Relaxed surfaces of Mo3W17S38 (Imm2)

Miller indices refer to the conventional cell with roughly a = 15.7 Å, b = 12.7 Å, c = 10.9 Å. A slab's termination, or an adsorbate's site, needn't be the most stable one. Unless it was free, the lattice is the bulk crystal's, which may come from another functional.

A (010) slab (6 Mo, 76 S and 34 W atoms), relaxed in r2SCAN+rVV10:
116
Lattice="10.8783 0 0 0 15.7452 0 0 0 24.2104" pbc="T T F"
S 2.719 0 7.349
S 5.434 1.605 7.35
S 5.434 14.141 7.35
S 8.152 0 7.35
S 10.877 1.59 7.356
S 2.72 3.18 7.359
S 8.156 3.182 7.364
S 0.002 4.762 7.369
S 5.429 4.844 7.371
S 2.812 6.351 7.378
S 8.077 6.368 7.381
S 0.004 7.873 7.38
S 2.812 9.394 7.378
S 8.077 9.377 7.381
S 5.429 10.902 7.371
S 0.002 10.984 7.369
S 2.72 12.565 7.359
S 8.156 12.563 7.364
S 10.877 14.155 7.356
W 4.538 0 8.912
W 9.971 0 8.916
W 1.818 1.586 8.92
W 7.249 1.589 8.917
W 4.532 3.195 8.923
W 9.977 3.172 8.931
W 1.835 4.757 8.935
W 7.232 4.769 8.934
W 9.947 6.322 8.943
Mo 4.621 6.457 8.94
W 1.85 7.873 8.944
Mo 7.074 7.873 8.943
Mo 4.621 9.289 8.94
W 9.947 9.424 8.943
W 1.835 10.989 8.935
W 7.232 10.976 8.934
W 4.532 12.551 8.923
W 9.977 12.574 8.931
W 1.818 14.16 8.92
W 7.249 14.156 8.917
S 2.727 0 10.48
S 8.151 0 10.48
S 0.002 1.574 10.491
S 5.434 1.595 10.481
S 2.724 3.166 10.492
S 8.152 3.167 10.491
S 0.004 4.749 10.505
S 5.426 4.828 10.492
S 2.815 6.344 10.501
S 8.072 6.361 10.502
S 0.004 7.873 10.509
S 2.815 9.401 10.501
S 8.072 9.384 10.502
S 5.426 10.918 10.492
S 0.004 10.996 10.505
S 2.724 12.579 10.492
S 8.152 12.578 10.491
S 0.002 14.171 10.491
S 5.434 14.15 10.481
S 5.443 0 13.702
S 2.632 1.511 13.709
S 8.254 1.528 13.709
S 10.865 3.045 13.718
S 5.443 3.123 13.705
S 2.713 4.705 13.72
S 8.163 4.707 13.718
S 5.441 6.298 13.72
S 10.873 6.278 13.729
S 2.712 7.873 13.731
S 8.166 7.873 13.73
S 5.441 9.447 13.72
S 10.873 9.468 13.729
S 2.713 11.04 13.72
S 8.163 11.038 13.718
S 5.443 12.622 13.705
S 10.865 12.7 13.718
S 2.632 14.234 13.709
S 8.254 14.217 13.709
Mo 1.635 0 15.267
W 7.289 0 15.267
Mo 10.06 1.416 15.271
W 4.508 1.551 15.267
W 1.793 3.104 15.276
W 7.274 3.116 15.275
W 4.538 4.701 15.279
W 9.971 4.678 15.287
W 1.81 6.284 15.293
W 7.257 6.287 15.291
W 4.532 7.873 15.294
W 9.977 7.873 15.299
W 1.81 9.462 15.293
W 7.257 9.458 15.291
W 4.538 11.044 15.279
W 9.971 11.067 15.287
W 1.793 12.641 15.276
W 7.274 12.629 15.275
W 4.508 14.194 15.267
Mo 10.06 14.329 15.271
S 5.443 0 16.831
S 2.638 1.504 16.83
S 8.251 1.521 16.832
S 10.869 3.029 16.84
S 5.441 3.111 16.841
S 2.717 4.69 16.847
S 2.717 11.055 16.847
S 5.441 12.634 16.841
S 10.869 12.716 16.84
S 2.638 14.241 16.83
S 8.251 14.224 16.832
S 8.159 4.692 16.851
S 5.437 6.283 16.855
S 10.873 6.268 16.86
S 2.713 7.873 16.86
S 8.159 7.873 16.861
S 5.437 9.463 16.855
S 10.873 9.477 16.86
S 8.159 11.053 16.851

A (010) slab with CO added as an adsorbate (1 C, 6 Mo, 1 O, 76 S and 34 W atoms), relaxed in r2SCAN+rVV10 with the first 58 atoms held:
118
Lattice="10.8783 0 0 0 15.7452 0 0 0 24.2104" pbc="T T F"
S 2.719 0 6.099
S 8.152 0 6.1
S 5.434 1.605 6.1
S 10.877 1.59 6.106
S 2.72 3.18 6.109
S 8.156 3.182 6.114
S 0.002 4.762 6.119
S 5.429 4.844 6.121
S 2.812 6.351 6.128
S 8.077 6.368 6.131
S 0.004 7.873 6.13
S 2.812 9.394 6.128
S 8.077 9.377 6.131
S 5.429 10.902 6.121
S 0.002 10.984 6.119
S 2.72 12.565 6.109
S 8.156 12.563 6.114
S 5.434 14.141 6.1
S 10.877 14.155 6.106
W 4.538 0 7.662
W 9.971 0 7.666
W 1.818 1.586 7.67
W 7.249 1.589 7.667
W 4.532 3.195 7.673
W 9.977 3.172 7.681
W 1.835 4.757 7.685
W 7.232 4.769 7.684
W 9.947 6.322 7.693
Mo 4.621 6.457 7.69
W 1.85 7.873 7.694
Mo 7.074 7.873 7.693
Mo 4.621 9.289 7.69
W 9.947 9.424 7.693
W 1.835 10.989 7.685
W 7.232 10.976 7.684
W 4.532 12.551 7.673
W 9.977 12.574 7.681
W 1.818 14.16 7.67
W 7.249 14.156 7.667
S 2.727 0 9.23
S 8.151 0 9.23
S 0.002 1.574 9.241
S 5.434 1.595 9.231
S 2.724 3.166 9.242
S 8.152 3.167 9.241
S 5.426 4.828 9.242
S 5.426 10.918 9.242
S 2.724 12.579 9.242
S 8.152 12.578 9.241
S 0.002 14.171 9.241
S 5.434 14.15 9.231
S 0.004 4.749 9.255
S 2.815 6.344 9.251
S 8.072 6.361 9.252
S 0.004 7.873 9.259
S 2.815 9.401 9.251
S 8.072 9.384 9.252
S 0.004 10.996 9.255
S 9.076 1.538 12.33
S 9.071 4.712 12.342
S 9.069 7.868 12.347
S 9.071 11.024 12.342
S 9.076 14.198 12.331
S 3.538 1.5 12.448
S 0.935 3.088 12.355
S 6.324 3.136 12.35
S 3.613 4.691 12.383
S 0.913 6.282 12.356
S 6.336 6.294 12.357
S 3.627 7.868 12.365
S 6.336 9.442 12.357
S 0.913 9.454 12.356
S 3.614 11.045 12.383
S 0.935 12.649 12.355
S 6.324 12.601 12.35
S 3.538 14.236 12.448
S 6.319 15.741 12.364
Mo 10.873 1.538 13.908
W 5.432 1.577 13.945
W 8.161 3.13 13.901
W 0.009 4.69 13.915
W 5.443 4.714 13.932
W 2.718 6.291 13.934
W 8.162 6.29 13.915
W 0.002 7.868 13.92
W 5.439 7.868 13.935
W 2.718 9.446 13.934
W 8.162 9.447 13.915
W 0.009 11.047 13.915
W 5.443 11.022 13.932
W 8.161 12.607 13.901
W 5.432 14.159 13.945
Mo 10.874 14.198 13.908
W 8.17 15.741 13.909
W 2.701 3.119 13.974
W 2.701 12.618 13.974
Mo 2.689 15.741 14.129
C 0.697 15.741 15.075
S 9.091 1.565 15.484
S 0.874 3.084 15.513
S 6.37 3.149 15.497
S 3.628 4.724 15.511
S 9.069 4.704 15.474
S 0.896 6.28 15.491
S 6.356 6.291 15.498
S 3.623 7.868 15.505
S 9.066 7.868 15.486
S 6.356 9.445 15.498
S 0.896 9.457 15.491
S 3.628 11.012 15.511
S 9.069 11.033 15.474
S 6.37 12.587 15.497
S 0.874 12.652 15.513
S 9.091 14.172 15.484
S 6.363 15.741 15.494
S 3.679 1.598 15.562
S 3.679 14.138 15.562
O 1.472 15.742 16.054

A (010) slab with CO added as an adsorbate (1 C, 6 Mo, 1 O, 76 S and 34 W atoms), relaxed in r2SCAN+rVV10 with the first 58 atoms held:
118
Lattice="10.8783 0 0 0 15.7452 0 0 0 24.2104" pbc="T T F"
S 2.719 0 6.099
S 8.152 0 6.1
S 5.434 1.605 6.1
S 10.877 1.59 6.106
S 2.72 3.18 6.109
S 8.156 3.182 6.114
S 0.002 4.762 6.119
S 5.429 4.844 6.121
S 2.812 6.351 6.128
S 8.077 6.368 6.131
S 0.004 7.873 6.13
S 2.812 9.394 6.128
S 8.077 9.377 6.131
S 5.429 10.902 6.121
S 0.002 10.984 6.119
S 2.72 12.565 6.109
S 8.156 12.563 6.114
S 5.434 14.141 6.1
S 10.877 14.155 6.106
W 4.538 0 7.662
W 9.971 0 7.666
W 1.818 1.586 7.67
W 7.249 1.589 7.667
W 4.532 3.195 7.673
W 9.977 3.172 7.681
W 1.835 4.757 7.685
W 7.232 4.769 7.684
W 9.947 6.322 7.693
Mo 4.621 6.457 7.69
W 1.85 7.873 7.694
Mo 7.074 7.873 7.693
Mo 4.621 9.289 7.69
W 9.947 9.424 7.693
W 1.835 10.989 7.685
W 7.232 10.976 7.684
W 4.532 12.551 7.673
W 9.977 12.574 7.681
W 1.818 14.16 7.67
W 7.249 14.156 7.667
S 2.727 0 9.23
S 8.151 0 9.23
S 0.002 1.574 9.241
S 5.434 1.595 9.231
S 2.724 3.166 9.242
S 8.152 3.167 9.241
S 5.426 4.828 9.242
S 5.426 10.918 9.242
S 2.724 12.579 9.242
S 8.152 12.578 9.241
S 0.002 14.171 9.241
S 5.434 14.15 9.231
S 0.004 4.749 9.255
S 2.815 6.344 9.251
S 8.072 6.361 9.252
S 0.004 7.873 9.259
S 2.815 9.401 9.251
S 8.072 9.384 9.252
S 0.004 10.996 9.255
S 4.539 0.003 12.349
S 7.325 1.536 12.361
S 1.766 1.569 12.363
S 9.968 3.04 12.395
S 4.547 3.144 12.358
S 1.806 4.708 12.378
S 7.265 4.709 12.367
S 4.54 6.302 12.371
S 9.974 6.281 12.369
S 1.815 7.876 12.377
S 7.253 7.875 12.372
S 4.539 9.449 12.372
S 9.974 9.47 12.369
S 1.805 11.044 12.379
S 7.265 11.041 12.368
S 4.547 12.607 12.359
S 9.967 12.711 12.397
S 1.765 14.183 12.363
S 7.326 14.214 12.362
Mo 0.873 0.004 13.947
W 6.37 0.003 13.928
W 3.62 1.569 13.917
W 0.903 3.113 13.946
W 6.37 3.122 13.933
W 3.635 4.716 13.933
W 9.073 4.691 13.933
W 0.907 6.292 13.941
W 6.354 6.291 13.939
W 3.632 7.875 13.945
W 9.072 7.875 13.935
W 0.907 9.458 13.941
W 6.354 9.46 13.94
W 3.635 11.035 13.934
W 9.073 11.059 13.934
W 0.902 12.638 13.948
W 6.369 12.628 13.934
W 3.619 14.182 13.917
Mo 9.047 1.422 13.975
Mo 9.045 14.328 13.978
C 10.225 0.006 15.362
S 4.531 0.003 15.485
S 1.817 1.542 15.513
S 7.277 1.541 15.528
S 4.542 3.132 15.494
S 9.947 3.075 15.497
S 1.816 4.71 15.505
S 7.264 4.706 15.501
S 4.539 6.291 15.509
S 9.969 6.283 15.505
S 1.812 7.875 15.511
S 7.259 7.875 15.506
S 4.539 9.459 15.51
S 9.969 9.466 15.506
S 1.815 11.041 15.505
S 7.263 11.044 15.501
S 4.541 12.619 15.494
S 9.947 12.674 15.497
S 1.816 14.209 15.513
S 7.275 14.21 15.528
O 10.101 15.738 16.544

A (010) slab (6 Mo, 76 S and 34 W atoms), relaxed in r2SCAN+rVV10 with the first 58 atoms held:
116
Lattice="10.8783 0 0 0 15.7452 0 0 0 24.2104" pbc="T T F"
S 2.719 0 6.099
S 8.152 0 6.1
S 5.434 1.605 6.1
S 10.877 1.59 6.106
S 2.72 3.18 6.109
S 8.156 3.182 6.114
S 0.002 4.762 6.119
S 5.429 4.844 6.121
S 2.812 6.351 6.128
S 8.077 6.368 6.131
S 0.004 7.873 6.13
S 2.812 9.394 6.128
S 8.077 9.377 6.131
S 5.429 10.902 6.121
S 0.002 10.984 6.119
S 2.72 12.565 6.109
S 8.156 12.563 6.114
S 5.434 14.141 6.1
S 10.877 14.155 6.106
W 4.538 0 7.662
W 9.971 0 7.666
W 1.818 1.586 7.67
W 7.249 1.589 7.667
W 4.532 3.195 7.673
W 9.977 3.172 7.681
W 1.835 4.757 7.685
W 7.232 4.769 7.684
W 9.947 6.322 7.693
Mo 4.621 6.457 7.69
W 1.85 7.873 7.694
Mo 7.074 7.873 7.693
Mo 4.621 9.289 7.69
W 9.947 9.424 7.693
W 1.835 10.989 7.685
W 7.232 10.976 7.684
W 4.532 12.551 7.673
W 9.977 12.574 7.681
W 1.818 14.16 7.67
W 7.249 14.156 7.667
S 2.727 0 9.23
S 8.151 0 9.23
S 0.002 1.574 9.241
S 5.434 1.595 9.231
S 2.724 3.166 9.242
S 8.152 3.167 9.241
S 5.426 4.828 9.242
S 5.426 10.918 9.242
S 2.724 12.579 9.242
S 8.152 12.578 9.241
S 0.002 14.171 9.241
S 5.434 14.15 9.231
S 0.004 4.749 9.255
S 2.815 6.344 9.251
S 8.072 6.361 9.252
S 0.004 7.873 9.259
S 2.815 9.401 9.251
S 8.072 9.384 9.252
S 0.004 10.996 9.255
S 3.538 1.505 12.367
S 9.15 1.523 12.364
S 0.889 3.035 12.367
S 6.341 3.116 12.361
S 3.615 4.695 12.37
S 9.061 4.699 12.364
S 0.898 6.271 12.368
S 6.336 6.289 12.371
S 3.62 7.868 12.373
S 9.062 7.868 12.368
S 6.336 9.448 12.371
S 0.898 9.466 12.368
S 3.615 11.041 12.37
S 9.06 11.038 12.364
S 6.341 12.621 12.361
S 0.889 12.702 12.367
S 3.538 14.232 12.367
S 9.151 14.214 12.364
S 6.342 15.741 12.361
Mo 0.081 1.412 13.923
W 5.409 1.546 13.927
W 2.693 3.099 13.929
W 8.174 3.112 13.928
W 5.438 4.695 13.933
W 10.872 4.673 13.93
W 2.712 6.28 13.936
W 8.156 6.282 13.935
W -0.001 7.868 13.935
W 5.433 7.868 13.943
W 2.712 9.457 13.936
W 8.156 9.454 13.935
W 5.438 11.041 13.933
W 10.872 11.063 13.93
W 2.693 12.638 13.929
W 8.174 12.624 13.928
W 5.409 14.19 13.927
Mo 0.081 14.325 13.923
Mo 2.536 15.741 13.925
W 8.188 15.741 13.924
S 3.537 1.502 15.488
S 9.152 1.519 15.486
S 0.888 3.028 15.489
S 6.343 3.109 15.497
S 3.614 4.69 15.496
S 9.062 4.692 15.497
S 0.895 6.267 15.499
S 6.34 6.279 15.504
S 3.612 7.868 15.505
S 9.062 7.868 15.501
S 0.895 9.47 15.499
S 6.34 9.457 15.504
S 3.614 11.047 15.496
S 9.062 11.044 15.497
S 6.343 12.627 15.497
S 0.888 12.708 15.489
S 3.537 14.234 15.488
S 9.153 14.217 15.486
S 6.345 15.741 15.491

A (010) slab (6 Mo, 76 S and 34 W atoms), relaxed in HSE06+D4 with the first 58 atoms held:
116
Lattice="10.8783 0 0 0 15.7452 0 0 0 24.2104" pbc="T T F"
S 2.719 0 6.099
S 8.152 0 6.1
S 5.434 1.605 6.1
S 10.877 1.59 6.106
S 2.72 3.18 6.109
S 8.156 3.182 6.114
S 0.002 4.762 6.119
S 5.429 4.844 6.121
S 2.812 6.351 6.128
S 8.077 6.368 6.131
S 0.004 7.873 6.13
S 2.812 9.394 6.128
S 8.077 9.377 6.131
S 5.429 10.902 6.121
S 0.002 10.984 6.119
S 2.72 12.565 6.109
S 8.156 12.563 6.114
S 5.434 14.141 6.1
S 10.877 14.155 6.106
W 4.538 0 7.662
W 9.971 0 7.666
W 1.818 1.586 7.67
W 7.249 1.589 7.667
W 4.532 3.195 7.673
W 9.977 3.172 7.681
W 1.835 4.757 7.685
W 7.232 4.769 7.684
W 9.947 6.322 7.693
Mo 4.621 6.457 7.69
W 1.85 7.873 7.694
Mo 7.074 7.873 7.693
Mo 4.621 9.289 7.69
W 9.947 9.424 7.693
W 1.835 10.989 7.685
W 7.232 10.976 7.684
W 4.532 12.551 7.673
W 9.977 12.574 7.681
W 1.818 14.16 7.67
W 7.249 14.156 7.667
S 2.727 0 9.23
S 8.151 0 9.23
S 0.002 1.574 9.241
S 5.434 1.595 9.231
S 2.724 3.166 9.242
S 8.152 3.167 9.241
S 5.426 4.828 9.242
S 5.426 10.918 9.242
S 2.724 12.579 9.242
S 8.152 12.578 9.241
S 0.002 14.171 9.241
S 5.434 14.15 9.231
S 0.004 4.749 9.255
S 2.815 6.344 9.251
S 8.072 6.361 9.252
S 0.004 7.873 9.259
S 2.815 9.401 9.251
S 8.072 9.384 9.252
S 0.004 10.996 9.255
S 9.155 1.524 12.247
S 6.343 3.116 12.244
S 9.062 4.699 12.245
S 0.899 6.271 12.25
S 0.899 9.465 12.25
S 9.062 11.038 12.245
S 6.343 12.621 12.244
S 9.155 14.212 12.248
S 6.344 15.741 12.243
S 3.539 1.501 12.252
S 0.887 3.034 12.251
S 3.617 4.694 12.252
S 6.337 6.289 12.252
S 3.623 7.868 12.255
S 9.062 7.868 12.25
S 6.337 9.447 12.252
S 3.617 11.042 12.252
S 0.887 12.702 12.252
S 3.539 14.235 12.252
Mo 0.081 1.412 13.791
W 5.41 1.546 13.795
W 2.692 3.096 13.796
W 8.176 3.112 13.796
W 5.44 4.695 13.801
W 10.872 4.673 13.798
W 2.713 6.279 13.803
W 8.157 6.282 13.802
W 5.435 7.868 13.811
W 10.877 7.868 13.802
W 2.713 9.457 13.803
W 8.157 9.454 13.802
W 5.44 11.041 13.801
W 10.872 11.063 13.798
W 2.692 12.64 13.796
W 8.177 12.625 13.796
W 5.41 14.19 13.795
Mo 0.082 14.325 13.791
Mo 2.536 15.741 13.793
W 8.192 15.741 13.792
S 3.537 1.498 15.341
S 9.157 1.52 15.341
S 0.887 3.027 15.343
S 0.887 12.709 15.343
S 3.537 14.238 15.341
S 9.158 14.217 15.341
S 6.347 15.741 15.347
S 6.345 3.109 15.353
S 3.616 4.689 15.352
S 9.063 4.692 15.353
S 0.895 6.268 15.355
S 6.342 6.279 15.36
S 3.613 7.868 15.36
S 9.062 7.868 15.357
S 0.895 9.469 15.355
S 6.342 9.457 15.36
S 3.616 11.048 15.352
S 9.063 11.044 15.353
S 6.345 12.627 15.353

A (010) slab with CO added as an adsorbate (1 C, 6 Mo, 1 O, 76 S and 34 W atoms), relaxed in HSE06+D4 with the first 58 atoms held:
118
Lattice="10.8783 0 0 0 15.7452 0 0 0 24.2104" pbc="T T F"
S 2.719 0 6.099
S 8.152 0 6.1
S 5.434 1.605 6.1
S 10.877 1.59 6.106
S 2.72 3.18 6.109
S 8.156 3.182 6.114
S 0.002 4.762 6.119
S 5.429 4.844 6.121
S 2.812 6.351 6.128
S 8.077 6.368 6.131
S 0.004 7.873 6.13
S 2.812 9.394 6.128
S 8.077 9.377 6.131
S 5.429 10.902 6.121
S 0.002 10.984 6.119
S 2.72 12.565 6.109
S 8.156 12.563 6.114
S 5.434 14.141 6.1
S 10.877 14.155 6.106
W 4.538 0 7.662
W 9.971 0 7.666
W 1.818 1.586 7.67
W 7.249 1.589 7.667
W 4.532 3.195 7.673
W 9.977 3.172 7.681
W 1.835 4.757 7.685
W 7.232 4.769 7.684
W 9.947 6.322 7.693
Mo 4.621 6.457 7.69
W 1.85 7.873 7.694
Mo 7.074 7.873 7.693
Mo 4.621 9.289 7.69
W 9.947 9.424 7.693
W 1.835 10.989 7.685
W 7.232 10.976 7.684
W 4.532 12.551 7.673
W 9.977 12.574 7.681
W 1.818 14.16 7.67
W 7.249 14.156 7.667
S 2.727 0 9.23
S 8.151 0 9.23
S 0.002 1.574 9.241
S 5.434 1.595 9.231
S 2.724 3.166 9.242
S 8.152 3.167 9.241
S 5.426 4.828 9.242
S 5.426 10.918 9.242
S 2.724 12.579 9.242
S 8.152 12.578 9.241
S 0.002 14.171 9.241
S 5.434 14.15 9.231
S 0.004 4.749 9.255
S 2.815 6.344 9.251
S 8.072 6.361 9.252
S 0.004 7.873 9.259
S 2.815 9.401 9.251
S 8.072 9.384 9.252
S 0.004 10.996 9.255
S 9.07 1.54 12.153
S 0.933 3.092 12.179
S 6.322 3.14 12.172
S 3.61 4.692 12.209
S 9.068 4.715 12.165
S 0.911 6.284 12.181
S 6.332 6.297 12.183
S 3.626 7.868 12.191
S 9.067 7.868 12.173
S 6.332 9.439 12.183
S 0.911 9.453 12.181
S 3.61 11.045 12.209
S 9.068 11.021 12.165
S 0.933 12.645 12.179
S 6.322 12.597 12.173
S 9.07 14.196 12.153
S 6.317 15.741 12.184
S 3.539 1.501 12.267
S 3.539 14.236 12.267
Mo 10.871 1.537 13.706
W 5.431 1.577 13.748
W 8.158 3.131 13.707
W 0.005 4.69 13.722
W 5.44 4.715 13.741
W 2.715 6.29 13.744
W 8.159 6.29 13.725
W -0.001 7.868 13.731
W 5.437 7.868 13.747
W 2.715 9.446 13.744
W 8.159 9.446 13.725
W 0.005 11.046 13.722
W 5.44 11.021 13.741
W 8.158 12.605 13.707
W 5.431 14.159 13.748
Mo 10.871 14.2 13.706
W 8.167 15.741 13.714
W 2.7 3.116 13.781
W 2.7 12.621 13.781
Mo 2.688 15.741 13.926
C 0.698 15.741 14.849
S 3.677 1.593 15.349
S 9.094 1.566 15.271
S 0.865 3.077 15.3
S 6.368 3.148 15.289
S 3.626 4.722 15.307
S 9.066 4.703 15.268
S 0.892 6.278 15.287
S 6.353 6.29 15.295
S 3.619 7.868 15.302
S 9.063 7.868 15.282
S 6.353 9.446 15.295
S 0.892 9.458 15.287
S 3.626 11.015 15.307
S 9.066 11.034 15.268
S 6.368 12.589 15.29
S 0.865 12.659 15.3
S 3.677 14.143 15.349
S 9.094 14.171 15.271
S 6.361 15.741 15.285
O 1.484 15.742 15.815
